Relaxed point defects in Ta5Mg2C6 (R-3m)

Each is one defect in a periodic cell, named by the atoms that it adds and removes. Nearby atoms may have rearranged, and its site needn't be the most stable one. Unless it was free, the lattice is the bulk crystal's, which may come from another functional.

One interstitial He atom (C42HeMg14Ta35), relaxed in r2SCAN with the lattice free:
92
Lattice="-7.9288 -2.7466 0 14.2718 -2.7466 0 23.7863 -4.5777 18.1402" pbc="T T T"
C 0.002 -3.663 1.27
C 3.175 -3.663 1.268
C 6.345 -3.665 1.27
C 9.518 -3.664 1.27
C 12.689 -3.664 1.267
C 1.589 -0.918 1.268
C 4.759 -0.917 1.268
Ta 4.76 -4.581 2.557
Ta 7.929 -4.581 2.559
Ta 11.104 -4.579 2.557
Ta 0.001 -1.832 2.557
Ta 3.174 -1.833 2.559
Ta 6.345 -1.83 2.559
Ta 9.52 -1.834 2.559
C 9.518 -5.495 3.834
C 12.686 -5.494 3.835
C 14.275 -2.751 3.835
C 1.587 -2.748 3.834
C 4.76 -2.75 3.834
C 7.931 -2.748 3.831
C 11.105 -2.746 3.835
Ta 0.006 -3.665 5.141
Ta 3.175 -3.659 5.149
Ta 6.345 -3.661 5.141
Ta 9.515 -3.666 5.141
Ta 12.689 -3.664 5.143
Ta 15.864 -3.667 5.149
Ta 19.027 -3.665 5.149
C 1.574 -4.567 6.34
C 7.949 -4.573 6.34
C 20.614 -4.598 6.34
C 4.759 -4.584 6.361
C 11.107 -4.578 6.361
C 14.271 -4.577 6.361
C 17.446 -4.579 6.361
Mg 12.69 -5.569 7.572
Mg 6.409 -5.457 7.572
Mg 9.536 -5.49 7.635
Mg 15.846 -5.481 7.635
Mg 19.027 -5.514 7.635
Mg 7.931 -2.748 7.622
Mg 11.039 -2.712 7.572
He 12.689 -3.664 9.452
Mg 22.183 -7.329 10.487
Mg 19.03 -7.22 10.544
Mg 11.012 -4.634 10.544
Mg 14.367 -4.631 10.544
Mg 17.446 -4.579 10.503
Mg 20.625 -4.561 10.487
Mg 23.801 -4.595 10.487
C 12.69 -5.487 11.746
C 25.381 -5.5 11.746
C 28.539 -5.498 11.746
C 9.493 -5.504 11.783
C 15.88 -5.511 11.783
C 19.036 -5.47 11.783
C 22.203 -5.495 11.761
Ta 26.96 -6.411 12.939
Ta 14.277 -6.416 12.972
Ta 17.441 -6.409 12.984
Ta 20.621 -6.406 12.972
Ta 23.783 -6.41 12.972
Ta 30.135 -6.407 12.984
Ta 19.033 -3.668 12.984
C 19.036 -7.329 14.28
C 22.203 -7.326 14.284
C 25.375 -7.321 14.28
C 28.542 -7.328 14.28
C 17.446 -4.579 14.285
C 20.617 -4.579 14.284
C 23.79 -4.58 14.284
Ta 23.787 -8.242 15.564
Ta 26.96 -8.239 15.555
Ta 30.133 -8.243 15.564
Ta 19.032 -5.493 15.564
Ta 22.203 -5.495 15.556
Ta 25.378 -5.496 15.555
Ta 28.544 -5.497 15.555
C 25.376 -9.155 16.848
C 28.546 -9.157 16.848
C 17.447 -6.412 16.848
C 20.617 -6.411 16.848
C 23.789 -6.411 16.848
C 30.13 -6.411 16.848
C 26.96 -6.411 16.85
Ta 19.03 -7.324 18.13
Ta 22.201 -7.327 18.126
Ta 25.373 -7.328 18.13
Ta 28.549 -7.326 18.13
Ta 31.718 -7.326 18.13
Ta 34.889 -7.323 18.126
Ta 23.791 -4.581 18.126
